Relaxed structures from a DFT study of H on S's site in free-standing monolayer 2H-WS2

They can include metastable forms and reference structures, such as a clean host or a free molecule. Learned potentials proposed many of the starting structures, and made any amorphous part.

A slab (HS71W36, charge +2, net moment 1 μB), relaxed in r2SCAN+rVV10:
108
Lattice="19.0199 0 0 -9.5099 16.4717 0 0 0 19" pbc="T T F"
S 0 1.83 7.862
S 3.166 1.853 7.937
S 15.854 1.853 7.938
S -1.603 4.56 7.937
S 1.602 4.56 7.938
S -7.946 15.548 7.937
S 7.947 15.549 7.937
S 6.338 1.838 7.993
S 9.51 1.837 8.004
S 12.684 1.838 7.994
S 4.76 4.578 7.992
S 7.927 4.579 8.01
S 11.094 4.578 8.011
S 14.26 4.578 7.993
S -3.176 7.313 7.994
S 0 7.314 7.978
S 3.176 7.313 7.993
S 6.344 7.32 8.01
S 9.51 7.32 8.017
S 12.676 7.32 8.011
S -4.761 10.062 8.005
S -1.588 10.062 7.994
S 1.589 10.062 7.994
S 4.761 10.062 8.004
S 7.928 10.062 8.01
S 11.093 10.062 8.011
S -6.349 12.809 7.993
S -3.175 12.809 7.994
S 0 12.811 7.995
S 3.175 12.81 7.994
S 6.349 12.809 7.993
S 9.51 12.804 7.992
S -4.759 15.559 7.977
S -1.586 15.561 7.994
S 1.587 15.561 7.994
S 4.76 15.559 7.978
W 0.001 0.045 9.462
W 3.134 0.02 9.506
W 6.329 0.005 9.547
W 12.692 0.006 9.547
W 15.887 0.02 9.507
W -1.545 2.722 9.463
W 1.545 2.722 9.462
W 4.735 2.746 9.545
W 14.286 2.745 9.546
W 0 5.448 9.507
W -3.161 5.472 9.546
W 3.161 5.472 9.545
W -1.585 8.223 9.548
W 1.584 8.222 9.547
W -7.936 13.743 9.545
W -4.766 13.733 9.547
W 4.766 13.733 9.547
W 7.936 13.743 9.545
W 9.511 0.002 9.557
W 7.919 2.746 9.565
W 11.101 2.746 9.565
W 6.336 5.487 9.568
W 9.51 5.489 9.576
W 12.684 5.488 9.569
W -4.753 8.229 9.566
W 4.753 8.23 9.565
W 7.924 8.236 9.576
W 11.095 8.235 9.577
W -6.344 10.986 9.565
W -3.173 10.979 9.557
W 0.001 10.976 9.553
W 3.173 10.98 9.557
W 6.344 10.985 9.565
W 9.51 10.985 9.568
W -1.589 13.729 9.553
W 1.589 13.728 9.553
H 0.001 1.83 10.454
S 3.093 1.832 11.067
S 6.317 1.828 11.112
S 9.51 1.828 11.123
S 12.704 1.828 11.113
S 15.928 1.83 11.068
S -1.547 4.508 11.068
S 1.548 4.507 11.067
S 4.738 4.565 11.116
S 7.919 4.57 11.131
S 11.101 4.57 11.132
S 14.282 4.565 11.117
S -3.157 7.301 11.113
S 0 7.277 11.091
S 3.157 7.301 11.113
S 6.333 7.317 11.131
S 9.509 7.32 11.138
S 12.687 7.317 11.132
S -4.753 10.066 11.123
S -1.583 10.055 11.112
S 1.583 10.054 11.111
S 4.754 10.067 11.122
S 7.924 10.073 11.132
S 11.096 10.073 11.132
S -6.35 12.833 11.113
S -3.178 12.818 11.111
S 0 12.811 11.111
S 3.179 12.818 11.111
S 6.35 12.832 11.112
S 9.51 12.831 11.116
S -7.964 15.623 11.067
S -4.792 15.578 11.09
S -1.595 15.56 11.111
S 1.596 15.56 11.111
S 4.794 15.578 11.09
S 7.966 15.622 11.067

A slab (HS71W36, charge +1), relaxed in r2SCAN+rVV10:
108
Lattice="19.0199 0 0 -9.5099 16.4717 0 0 0 19" pbc="T T F"
S 0 1.83 7.861
S 3.167 1.852 7.936
S 15.853 1.853 7.937
S -1.604 4.562 7.937
S 1.603 4.561 7.937
S -7.946 15.548 7.936
S 7.947 15.548 7.937
S 6.339 1.838 7.989
S 9.511 1.836 7.999
S 12.682 1.838 7.99
S 4.762 4.579 7.989
S 7.928 4.579 8.006
S 11.094 4.579 8.007
S 14.258 4.579 7.991
S -3.176 7.316 7.99
S 0 7.317 7.975
S 3.176 7.315 7.99
S 6.345 7.321 8.006
S 9.511 7.32 8.013
S 12.676 7.321 8.007
S -4.76 10.062 8
S -1.587 10.063 7.989
S 1.588 10.063 7.989
S 4.761 10.063 7.999
S 7.928 10.062 8.006
S 11.093 10.062 8.006
S -6.347 12.808 7.989
S -3.173 12.809 7.989
S 0.001 12.811 7.99
S 3.174 12.809 7.989
S 6.348 12.808 7.989
S 9.51 12.803 7.989
S -4.757 15.558 7.974
S -1.585 15.56 7.989
S 1.586 15.56 7.989
S 4.759 15.558 7.975
W 0.001 0.045 9.461
W 3.136 0.019 9.504
W 6.331 0.005 9.544
W 12.69 0.005 9.546
W 15.886 0.02 9.506
W -1.545 2.723 9.462
W 1.546 2.722 9.461
W 4.737 2.746 9.543
W 14.284 2.746 9.545
W 0 5.45 9.506
W -3.162 5.474 9.545
W 3.162 5.474 9.544
W -1.585 8.225 9.546
W 1.585 8.225 9.546
W -7.934 13.742 9.543
W -4.764 13.731 9.545
W 4.765 13.731 9.545
W 7.936 13.742 9.544
W 9.511 0.002 9.555
W 7.921 2.746 9.562
W 11.101 2.746 9.563
W 6.337 5.488 9.566
W 9.51 5.49 9.574
W 12.683 5.489 9.567
W -4.753 8.231 9.564
W 4.754 8.231 9.563
W 7.925 8.236 9.574
W 11.095 8.236 9.575
W -6.343 10.985 9.563
W -3.171 10.98 9.555
W 0.001 10.977 9.551
W 3.172 10.98 9.555
W 6.344 10.985 9.563
W 9.51 10.984 9.566
W -1.588 13.728 9.55
W 1.589 13.728 9.551
H 0.001 1.829 10.454
S 3.096 1.831 11.066
S 6.319 1.828 11.112
S 9.51 1.827 11.123
S 12.702 1.828 11.113
S 15.925 1.831 11.067
S -1.549 4.51 11.067
S 1.549 4.509 11.067
S 4.74 4.566 11.116
S 7.92 4.571 11.132
S 11.101 4.571 11.133
S 14.281 4.567 11.117
S -3.157 7.303 11.114
S 0.001 7.28 11.09
S 3.158 7.303 11.113
S 6.334 7.318 11.132
S 9.51 7.32 11.139
S 12.687 7.318 11.133
S -4.752 10.067 11.123
S -1.582 10.056 11.112
S 1.583 10.056 11.112
S 4.753 10.067 11.123
S 7.924 10.073 11.132
S 11.096 10.073 11.132
S -6.348 12.831 11.112
S -3.177 12.818 11.112
S 0 12.811 11.112
S 3.178 12.818 11.112
S 6.349 12.831 11.113
S 9.511 12.829 11.116
S -7.963 15.621 11.066
S -4.789 15.577 11.089
S -1.594 15.559 11.111
S 1.595 15.559 11.112
S 4.791 15.577 11.09
S 7.965 15.62 11.066

A slab (HS71W36, charge +1, net moment 2 μB), relaxed in r2SCAN+rVV10:
108
Lattice="19.0199 0 0 -9.5099 16.4717 0 0 0 19" pbc="T T F"
S 0 1.838 7.858
S 3.202 1.831 7.92
S 15.819 1.832 7.921
S -1.593 4.575 7.939
S 1.593 4.575 7.937
S 6.348 1.831 7.989
S 9.51 1.834 8.001
S 12.673 1.832 7.989
S 4.765 4.582 7.987
S 7.931 4.578 8.006
S 11.09 4.579 8.007
S 14.256 4.583 7.989
S -3.178 7.318 7.998
S 0 7.319 7.987
S 3.178 7.318 7.995
S 6.343 7.325 8.012
S 9.511 7.329 8.018
S 12.678 7.325 8.013
S -4.761 10.069 8.014
S -1.585 10.061 8.005
S 1.585 10.061 8.003
S 4.762 10.069 8.012
S 7.931 10.071 8.019
S 11.091 10.071 8.021
S -6.349 12.814 8.008
S -3.174 12.804 8.004
S 0 12.808 8.002
S 3.173 12.804 8.002
S 6.35 12.814 8.005
S 9.511 12.818 8.01
S -7.95 15.558 7.961
S -4.749 15.551 7.981
S -1.58 15.551 7.996
S 1.58 15.552 7.995
S 4.749 15.551 7.978
S 7.952 15.558 7.96
W 1.598 2.688 9.436
W 17.423 2.687 9.438
W 3.152 0.018 9.511
W 6.341 -0.001 9.549
W 12.679 -0.001 9.548
W 15.867 0.017 9.511
W -0.001 0.09 9.491
W 4.746 2.745 9.537
W 14.275 2.745 9.538
W -3.157 5.468 9.539
W 0.001 5.458 9.513
W 3.157 5.469 9.537
W 9.51 0.004 9.56
W 7.92 2.742 9.562
W 11.101 2.742 9.563
W 6.343 5.485 9.564
W 9.51 5.497 9.574
W 12.677 5.485 9.566
W -4.752 8.237 9.572
W -1.589 8.219 9.557
W 1.589 8.219 9.556
W 4.753 8.237 9.569
W 7.921 8.237 9.58
W 11.1 8.237 9.581
W -3.166 10.976 9.57
W 0 10.98 9.565
W 3.166 10.976 9.568
W 6.348 10.987 9.575
W 9.51 10.998 9.581
W 12.673 10.987 9.578
W -4.76 13.736 9.559
W -1.59 13.723 9.562
W 1.59 13.723 9.561
W 4.76 13.736 9.556
W -7.93 13.751 9.562
W 7.931 13.751 9.561
H -0.003 1.86 10.42
S 3.115 1.826 11.075
S 6.321 1.828 11.112
S 9.51 1.829 11.124
S 12.699 1.827 11.112
S 15.904 1.823 11.076
S -1.555 4.481 11.055
S 1.556 4.481 11.054
S 4.739 4.565 11.108
S 7.922 4.57 11.13
S 11.098 4.569 11.13
S 14.281 4.564 11.11
S -3.16 7.292 11.118
S 0.001 7.277 11.099
S 3.161 7.292 11.116
S 6.332 7.314 11.133
S 9.51 7.323 11.141
S 12.688 7.314 11.135
S -4.753 10.068 11.134
S -1.58 10.051 11.125
S 1.582 10.051 11.124
S 4.753 10.068 11.132
S 7.926 10.074 11.141
S 11.094 10.074 11.142
S -6.346 12.836 11.127
S -3.176 12.815 11.125
S 0.001 12.812 11.124
S 3.177 12.815 11.123
S 6.346 12.836 11.125
S 9.51 12.843 11.132
S -7.959 15.642 11.081
S -4.779 15.578 11.099
S -1.59 15.558 11.119
S 1.59 15.558 11.118
S 4.779 15.577 11.097
S 7.958 15.642 11.08

A slab (HS71W36, net moment 1 μB), relaxed in r2SCAN+rVV10:
108
Lattice="19.0199 0 0 -9.5099 16.4717 0 0 0 19" pbc="T T F"
S 0.007 1.835 7.86
S 3.204 1.828 7.911
S 15.841 1.842 7.936
S 1.599 4.6 7.916
S 7.938 15.549 7.944
S 6.352 1.832 7.982
S 9.514 1.832 7.999
S 12.68 1.835 7.992
S -1.595 4.555 7.955
S 4.769 4.583 7.974
S 7.935 4.58 8
S 11.099 4.579 8.008
S 14.264 4.577 7.998
S -3.173 7.311 8.002
S -0.004 7.318 7.983
S 3.177 7.328 7.983
S 6.349 7.327 8.001
S 9.516 7.325 8.014
S 12.681 7.322 8.015
S -4.76 10.063 8.015
S -1.591 10.061 8.003
S 1.584 10.064 7.995
S 4.76 10.068 8.001
S 7.931 10.069 8.01
S 11.095 10.068 8.017
S -6.351 12.814 8.004
S -3.175 12.806 8.002
S -0.004 12.807 7.998
S 3.168 12.806 7.993
S 6.348 12.811 7.995
S 9.511 12.813 8.002
S 4.745 15.55 7.972
S -7.951 15.561 7.959
S -4.756 15.551 7.98
S -1.585 15.554 7.993
S 1.58 15.555 7.991
W 1.597 2.739 9.413
W 3.147 0.024 9.51
W 6.334 0.004 9.546
W 12.683 0 9.547
W 15.862 0.009 9.508
W 18.974 0.07 9.48
W 4.748 2.744 9.525
W 14.283 2.738 9.548
W 17.456 2.668 9.471
W 0.007 5.454 9.511
W 3.166 5.481 9.525
W 1.585 8.225 9.548
W 4.758 13.729 9.548
W 9.509 -0.001 9.557
W 7.924 2.745 9.558
W 11.1 2.744 9.563
W -3.157 5.467 9.551
W 6.342 5.491 9.555
W 9.513 5.491 9.571
W 12.686 5.486 9.571
W -4.75 8.229 9.575
W -1.583 8.223 9.558
W 4.755 8.234 9.559
W 7.927 8.239 9.573
W 11.098 8.238 9.58
W -6.343 10.989 9.576
W -3.171 10.979 9.57
W -0.001 10.975 9.561
W 3.17 10.979 9.559
W 6.343 10.987 9.566
W 9.51 10.99 9.574
W -4.763 13.733 9.558
W -1.589 13.726 9.56
W 1.585 13.725 9.556
W 7.93 13.748 9.553
W -7.938 13.752 9.555
H -0.089 1.793 10.441
S 3.104 1.845 11.058
S 6.32 1.833 11.106
S 9.509 1.828 11.122
S 12.698 1.824 11.114
S 15.908 1.809 11.086
S -1.543 4.482 11.065
S 1.567 4.499 11.053
S 4.741 4.566 11.097
S 7.919 4.572 11.125
S 11.1 4.569 11.132
S 14.285 4.56 11.121
S -3.154 7.295 11.124
S 0.005 7.277 11.097
S 3.162 7.298 11.108
S 6.335 7.316 11.125
S 9.51 7.32 11.138
S 12.687 7.315 11.138
S -4.754 10.066 11.135
S -1.581 10.054 11.125
S 1.584 10.053 11.118
S 4.753 10.065 11.124
S 7.923 10.074 11.135
S 11.094 10.075 11.14
S -6.352 12.839 11.126
S -3.177 12.819 11.124
S 0 12.81 11.12
S 3.174 12.814 11.116
S 6.344 12.831 11.117
S 9.507 12.838 11.125
S -7.977 15.643 11.069
S -4.786 15.581 11.096
S -1.595 15.561 11.117
S 1.59 15.557 11.115
S 4.775 15.569 11.094
S 7.938 15.625 11.086

A slab (HS71W36, charge +1), relaxed in HSE06:
108
Lattice="18.9535 0 0 -9.4768 16.4142 0 0 0 19" pbc="T T F"
S -0.001 1.824 7.874
S 3.155 1.847 7.943
S 15.799 1.848 7.944
S -1.598 4.544 7.944
S 1.597 4.545 7.943
S -7.919 15.495 7.944
S 7.92 15.494 7.943
S 6.316 1.831 7.992
S 9.477 1.829 8
S 12.638 1.831 7.992
S 4.743 4.562 7.992
S 7.899 4.562 8.005
S 11.055 4.562 8.005
S 14.21 4.562 7.992
S -3.165 7.29 7.992
S 0 7.291 7.979
S 3.164 7.29 7.992
S 6.321 7.295 8.005
S 9.477 7.295 8.01
S 12.632 7.295 8.005
S -4.743 10.028 8
S -1.582 10.028 7.991
S 1.582 10.029 7.991
S 4.743 10.028 8
S 7.899 10.028 8.005
S 11.054 10.028 8.005
S -6.325 12.764 7.992
S -3.162 12.766 7.992
S 0 12.767 7.992
S 3.162 12.766 7.991
S 6.325 12.764 7.992
S 9.477 12.761 7.992
S -4.742 15.504 7.979
S -1.58 15.506 7.992
S 1.58 15.506 7.992
S 4.743 15.505 7.979
W 0 0.043 9.465
W 3.125 0.02 9.508
W 6.308 0.005 9.544
W 12.645 0.005 9.544
W 15.829 0.02 9.508
W -1.542 2.715 9.467
W 1.542 2.715 9.465
W 4.72 2.736 9.543
W 14.233 2.736 9.544
W 0 5.432 9.508
W -3.151 5.456 9.544
W 3.151 5.456 9.543
W -1.579 8.196 9.544
W 1.579 8.197 9.543
W 0 10.939 9.548
W -7.907 13.694 9.543
W -4.748 13.684 9.544
W -1.583 13.68 9.548
W 1.583 13.68 9.548
W 4.748 13.684 9.543
W 7.907 13.693 9.543
W 9.477 0.002 9.552
W 7.892 2.737 9.559
W 11.061 2.737 9.559
W 6.315 5.47 9.561
W 9.477 5.471 9.567
W 12.639 5.47 9.561
W -4.737 8.202 9.559
W 4.737 8.202 9.558
W 7.897 8.207 9.567
W 11.056 8.207 9.567
W -6.321 10.947 9.558
W -3.16 10.942 9.552
W 3.161 10.942 9.552
W 6.321 10.946 9.558
W 9.477 10.946 9.561
H -0.003 1.826 10.465
S 3.088 1.825 11.065
S 6.298 1.822 11.106
S 9.477 1.822 11.114
S 12.655 1.822 11.106
S 15.865 1.825 11.066
S -1.545 4.499 11.066
S 1.546 4.498 11.065
S 4.724 4.552 11.109
S 7.892 4.556 11.122
S 11.061 4.556 11.122
S 14.229 4.552 11.11
S -3.148 7.279 11.106
S 0 7.257 11.085
S 3.148 7.279 11.106
S 6.312 7.293 11.121
S 9.477 7.295 11.126
S 12.641 7.293 11.122
S -4.737 10.032 11.114
S -1.577 10.022 11.105
S 1.578 10.022 11.105
S 4.737 10.032 11.114
S 7.897 10.037 11.121
S 11.057 10.037 11.121
S -6.326 12.784 11.106
S -3.166 12.773 11.105
S 0 12.767 11.105
S 3.166 12.773 11.105
S 6.326 12.784 11.106
S 9.477 12.782 11.109
S -4.772 15.522 11.085
S -1.588 15.505 11.105
S 1.588 15.505 11.105
S 4.772 15.521 11.085
S -7.934 15.563 11.065
S 7.934 15.562 11.065

A slab (HS71W36, charge -1), relaxed in r2SCAN+rVV10:
108
Lattice="19.0199 0 0 -9.5099 16.4717 0 0 0 19" pbc="T T F"
S 0.01 1.838 7.853
S 3.222 1.821 7.909
S 15.824 1.837 7.93
S 1.602 4.618 7.912
S 7.924 15.536 7.937
S 6.359 1.83 7.984
S 9.515 1.831 8.003
S 12.677 1.835 7.994
S -1.584 4.537 7.968
S 4.778 4.588 7.972
S 7.941 4.581 8.004
S 11.104 4.58 8.015
S 14.27 4.575 8.006
S -3.169 7.31 8.008
S -0.005 7.315 7.987
S 3.179 7.335 7.986
S 6.353 7.333 8.005
S 9.521 7.328 8.022
S 12.686 7.322 8.026
S -4.76 10.064 8.026
S -1.593 10.059 8.012
S 1.579 10.062 8
S 4.76 10.07 8.005
S 7.933 10.074 8.017
S 11.098 10.073 8.027
S -6.349 12.819 8.009
S -3.178 12.806 8.012
S -0.011 12.803 8.003
S 3.158 12.799 7.993
S 6.345 12.809 7.998
S 9.513 12.819 8.009
S 4.722 15.537 7.959
S -7.96 15.58 7.972
S -4.759 15.552 7.985
S -1.589 15.551 7.998
S 1.569 15.55 7.992
W 1.618 2.754 9.408
W 3.157 0.041 9.514
W 18.895 0.098 9.477
W 17.444 2.591 9.467
W 4.755 2.748 9.522
W 0.026 5.453 9.514
W 3.173 5.486 9.523
W 4.747 13.724 9.546
W 3.164 16.466 9.544
W 6.322 16.463 9.496
W 6.333 0.002 9.551
W 7.928 2.746 9.561
W 11.101 2.742 9.568
W 14.282 2.731 9.551
W -3.15 5.464 9.551
W 6.347 5.494 9.556
W 9.518 5.492 9.577
W 12.691 5.484 9.579
W -4.744 8.227 9.585
W -1.582 8.22 9.566
W 1.584 8.225 9.553
W 4.757 8.237 9.562
W 7.93 8.243 9.578
W 11.102 8.241 9.589
W -6.341 10.995 9.585
W -3.172 10.979 9.579
W -0.004 10.974 9.568
W 3.165 10.976 9.562
W 6.341 10.989 9.57
W 9.51 10.996 9.581
W -4.765 13.736 9.566
W -1.592 13.725 9.567
W 1.578 13.721 9.558
W -7.936 13.758 9.554
W 7.923 13.752 9.555
W -0.006 16.469 9.561
H 0.366 2.012 10.465
S -1.536 4.438 11.047
S 6.322 1.835 11.108
S 9.509 1.826 11.126
S 12.698 1.818 11.116
S 15.907 1.775 11.097
S 3.12 1.858 11.061
S 1.584 4.508 11.057
S 4.747 4.57 11.095
S 7.922 4.573 11.127
S 11.104 4.567 11.138
S 14.295 4.554 11.123
S -3.147 7.286 11.133
S 0.007 7.271 11.103
S 3.165 7.299 11.109
S 6.337 7.319 11.128
S 9.512 7.322 11.144
S 12.691 7.314 11.146
S -4.753 10.067 11.145
S -1.582 10.051 11.133
S 1.583 10.051 11.124
S 4.752 10.067 11.127
S 7.923 10.079 11.14
S 11.095 10.08 11.147
S -6.356 12.848 11.134
S -3.179 12.82 11.133
S -0.003 12.809 11.126
S 3.168 12.811 11.117
S 6.339 12.835 11.119
S 9.508 12.851 11.126
S -4.79 15.586 11.103
S -1.598 15.561 11.123
S 1.585 15.554 11.116
S 4.758 15.559 11.091
S 7.905 15.64 11.099
S -8.014 15.671 11.05

A slab (HS71W36, charge -1, net moment 2 μB), relaxed in r2SCAN+rVV10:
108
Lattice="19.0199 0 0 -9.5099 16.4717 0 0 0 19" pbc="T T F"
S 0.001 1.83 7.85
S 3.191 1.829 7.934
S 15.83 1.829 7.933
S -1.594 4.595 7.933
S 1.594 4.593 7.935
S -7.914 15.54 7.935
S 7.914 15.538 7.934
S 6.345 1.832 8.002
S 9.51 1.832 8.018
S 12.676 1.832 8.002
S 4.76 4.578 7.998
S 7.927 4.576 8.021
S 11.093 4.576 8.021
S 14.26 4.578 7.997
S -3.174 7.324 8.002
S 0 7.331 7.987
S 3.174 7.323 8.002
S 6.342 7.322 8.021
S 9.51 7.321 8.028
S 12.678 7.322 8.021
S -4.756 10.065 8.018
S -1.586 10.07 8.01
S 1.587 10.07 8.01
S 4.757 10.065 8.018
S 7.925 10.064 8.021
S 11.095 10.064 8.021
S -6.339 12.806 8.002
S -3.167 12.808 8.01
S 0 12.811 8.014
S 3.167 12.808 8.01
S 6.34 12.806 8.002
S 9.511 12.805 7.998
S -4.746 15.551 7.987
S -1.581 15.555 8.01
S 1.581 15.555 8.01
S 4.746 15.551 7.987
W -0.002 0.028 9.443
W -1.56 2.732 9.441
W 1.561 2.73 9.443
W 3.152 0.011 9.513
W 15.87 0.01 9.513
W 4.737 2.74 9.545
W 14.284 2.739 9.544
W -3.156 5.478 9.544
W 0 5.468 9.513
W 3.156 5.477 9.545
W -7.929 13.745 9.545
W 7.929 13.745 9.545
W 6.336 0 9.561
W 9.51 -0.001 9.576
W 12.685 0 9.561
W 7.92 2.743 9.578
W 11.101 2.743 9.578
W 6.335 5.487 9.576
W 9.51 5.488 9.587
W 12.686 5.487 9.576
W -4.751 8.232 9.578
W -1.583 8.231 9.561
W 1.583 8.231 9.561
W 4.751 8.232 9.578
W 7.924 8.237 9.587
W 11.097 8.237 9.587
W -6.341 10.987 9.578
W -3.169 10.981 9.576
W 0 10.979 9.574
W 3.17 10.981 9.576
W 6.341 10.986 9.578
W 9.51 10.987 9.576
W -4.758 13.73 9.561
W -1.586 13.727 9.574
W 1.587 13.727 9.574
W 4.758 13.73 9.561
H 0.022 1.82 10.382
S 3.088 1.833 11.072
S 6.313 1.828 11.124
S 9.51 1.828 11.139
S 12.708 1.828 11.124
S 15.934 1.833 11.07
S -1.546 4.503 11.071
S 1.546 4.502 11.071
S 4.73 4.561 11.116
S 7.917 4.57 11.143
S 11.104 4.57 11.143
S 14.29 4.561 11.116
S -3.155 7.298 11.124
S 0 7.285 11.103
S 3.155 7.298 11.124
S 6.332 7.316 11.143
S 9.51 7.32 11.15
S 12.689 7.316 11.143
S -4.753 10.067 11.139
S -1.583 10.056 11.134
S 1.583 10.056 11.133
S 4.754 10.067 11.139
S 7.925 10.076 11.143
S 11.095 10.076 11.143
S -6.352 12.836 11.124
S -3.177 12.817 11.134
S 0 12.811 11.136
S 3.178 12.817 11.134
S 6.352 12.835 11.124
S 9.51 12.84 11.117
S -7.97 15.628 11.07
S -4.786 15.575 11.103
S -1.594 15.559 11.133
S 1.594 15.559 11.133
S 4.787 15.574 11.103
S 7.968 15.626 11.072

A slab (HS71W36, charge -1, net moment 2 μB), relaxed in HSE06:
108
Lattice="18.9535 0 0 -9.4768 16.4142 0 0 0 19" pbc="T T F"
S 0 1.824 7.86
S 3.18 1.821 7.942
S 15.773 1.821 7.942
S -1.588 4.58 7.942
S 1.588 4.58 7.942
S -7.884 15.485 7.942
S 7.884 15.484 7.942
S 6.322 1.825 8.006
S 9.477 1.825 8.021
S 12.632 1.825 8.007
S 4.743 4.562 8.002
S 7.899 4.56 8.022
S 11.055 4.56 8.022
S 14.211 4.562 8.003
S -3.162 7.298 8.007
S 0 7.305 7.993
S 3.163 7.298 8.006
S 6.319 7.296 8.022
S 9.477 7.295 8.027
S 12.635 7.296 8.022
S -4.739 10.03 8.02
S -1.58 10.034 8.014
S 1.581 10.034 8.014
S 4.74 10.03 8.021
S 7.897 10.029 8.022
S 11.057 10.029 8.022
S -6.317 12.762 8.006
S -3.156 12.764 8.013
S 0 12.767 8.017
S 3.156 12.764 8.014
S 6.317 12.762 8.007
S 9.477 12.761 8.002
S -4.73 15.497 7.993
S -1.576 15.501 8.014
S 1.576 15.501 8.014
S 4.73 15.497 7.994
W -0.001 0.024 9.445
W -1.559 2.724 9.445
W 1.559 2.724 9.445
W 3.142 0.011 9.516
W 15.812 0.009 9.518
W 4.722 2.731 9.546
W 14.232 2.73 9.546
W -3.146 5.459 9.546
W 0 5.451 9.518
W 3.146 5.46 9.546
W -7.901 13.696 9.546
W 7.901 13.695 9.546
W 6.313 0.001 9.561
W 9.477 -0.001 9.575
W 12.64 0.001 9.562
W 7.893 2.734 9.575
W 11.061 2.734 9.576
W 6.313 5.469 9.573
W 9.477 5.47 9.583
W 12.641 5.468 9.574
W -4.734 8.204 9.576
W -1.578 8.203 9.562
W 1.578 8.203 9.562
W 4.735 8.204 9.576
W 7.896 8.208 9.583
W 11.058 8.208 9.582
W -6.319 10.948 9.575
W -3.158 10.943 9.575
W 0 10.941 9.573
W 3.159 10.943 9.575
W 6.319 10.948 9.576
W 9.477 10.948 9.573
W -4.741 13.682 9.561
W -1.581 13.679 9.573
W 1.581 13.679 9.573
W 4.741 13.682 9.562
H 0.01 1.822 10.385
S 3.08 1.828 11.069
S 6.293 1.823 11.119
S 9.477 1.823 11.132
S 12.661 1.823 11.12
S 15.874 1.827 11.07
S -1.543 4.489 11.07
S 1.544 4.49 11.07
S 4.716 4.546 11.112
S 14.238 4.546 11.112
S 7.89 4.555 11.135
S 11.064 4.556 11.135
S -3.145 7.274 11.12
S 0 7.261 11.101
S 3.146 7.274 11.119
S 6.311 7.29 11.135
S 9.477 7.295 11.14
S 12.643 7.291 11.135
S -4.737 10.032 11.132
S -1.578 10.022 11.128
S 1.578 10.022 11.128
S 4.738 10.031 11.133
S 7.898 10.039 11.135
S 11.056 10.039 11.135
S -6.33 12.789 11.119
S -3.166 12.772 11.128
S 0 12.767 11.131
S 3.166 12.772 11.128
S 6.33 12.788 11.12
S 9.477 12.793 11.112
S -4.768 15.519 11.1
S -1.588 15.505 11.128
S 1.588 15.505 11.128
S 4.768 15.519 11.101
S -7.94 15.569 11.069
S 7.94 15.567 11.07

A slab (HS71W36, charge -1), relaxed in HSE06:
108
Lattice="18.9535 0 0 -9.4768 16.4142 0 0 0 19" pbc="T T F"
S 0.008 1.83 7.858
S 3.214 1.813 7.912
S 15.766 1.833 7.931
S 1.597 4.604 7.916
S 7.897 15.481 7.939
S 6.338 1.824 7.987
S 9.482 1.825 8.006
S 12.632 1.829 7.997
S -1.579 4.521 7.972
S 4.762 4.573 7.975
S 7.914 4.566 8.008
S 11.065 4.564 8.018
S 14.219 4.561 8.009
S -3.159 7.284 8.012
S -0.005 7.289 7.992
S 3.168 7.31 7.989
S 6.332 7.308 8.009
S 9.488 7.303 8.026
S 12.641 7.297 8.03
S -4.744 10.029 8.029
S -1.588 10.024 8.015
S 1.573 10.027 8.003
S 4.744 10.035 8.008
S 7.906 10.039 8.021
S 11.059 10.038 8.031
S -6.328 12.774 8.013
S -3.168 12.761 8.015
S -0.012 12.758 8.006
S 3.147 12.754 7.996
S 6.324 12.764 8.001
S 9.48 12.775 8.014
S -7.933 15.528 7.978
S -4.741 15.498 7.989
S -1.584 15.496 8.001
S 1.563 15.496 7.994
S 4.703 15.481 7.959
W 1.615 2.743 9.406
W 3.148 0.041 9.513
W 6.311 0.002 9.55
W 18.829 0.096 9.477
W 17.378 2.584 9.464
W 4.741 2.739 9.521
W 14.23 2.722 9.549
W -3.141 5.445 9.55
W 0.025 5.433 9.514
W 3.163 5.468 9.521
W 4.73 13.676 9.543
W 3.152 16.409 9.541
W 6.298 16.406 9.491
W 7.901 2.737 9.559
W 11.062 2.733 9.567
W 6.326 5.476 9.555
W 9.485 5.473 9.576
W 12.646 5.465 9.578
W -4.728 8.199 9.584
W -1.577 8.19 9.565
W 1.578 8.196 9.552
W 4.74 8.209 9.561
W 7.902 8.215 9.578
W 11.063 8.212 9.588
W -3.161 10.94 9.578
W -0.004 10.935 9.566
W 3.154 10.938 9.561
W -6.32 10.957 9.585
W 6.319 10.951 9.569
W 9.476 10.958 9.581
W -7.909 13.711 9.554
W -4.749 13.688 9.564
W -1.586 13.677 9.566
W 1.572 13.673 9.556
W 7.895 13.705 9.554
W -0.006 16.412 9.559
H 0.378 2.001 10.469
S -1.533 4.423 11.042
S -7.984 15.616 11.045
S 6.301 1.829 11.102
S 9.476 1.82 11.119
S 12.653 1.811 11.11
S 15.849 1.766 11.09
S 3.111 1.853 11.055
S 1.581 4.491 11.051
S 14.244 4.539 11.118
S 4.731 4.554 11.088
S 7.894 4.557 11.121
S 11.065 4.551 11.132
S 0.008 7.245 11.097
S -3.137 7.261 11.127
S 3.154 7.274 11.103
S 6.315 7.293 11.122
S 9.479 7.297 11.138
S 12.646 7.288 11.141
S -4.737 10.032 11.139
S -1.576 10.016 11.127
S 1.577 10.015 11.118
S 4.735 10.032 11.121
S 7.895 10.044 11.135
S 11.056 10.045 11.142
S -6.335 12.804 11.128
S -3.168 12.775 11.127
S -0.003 12.764 11.12
S 3.157 12.767 11.111
S 6.316 12.791 11.112
S 9.475 12.806 11.122
S -4.772 15.532 11.097
S -1.592 15.507 11.116
S 1.579 15.5 11.109
S 4.741 15.506 11.083
S 7.873 15.587 11.093
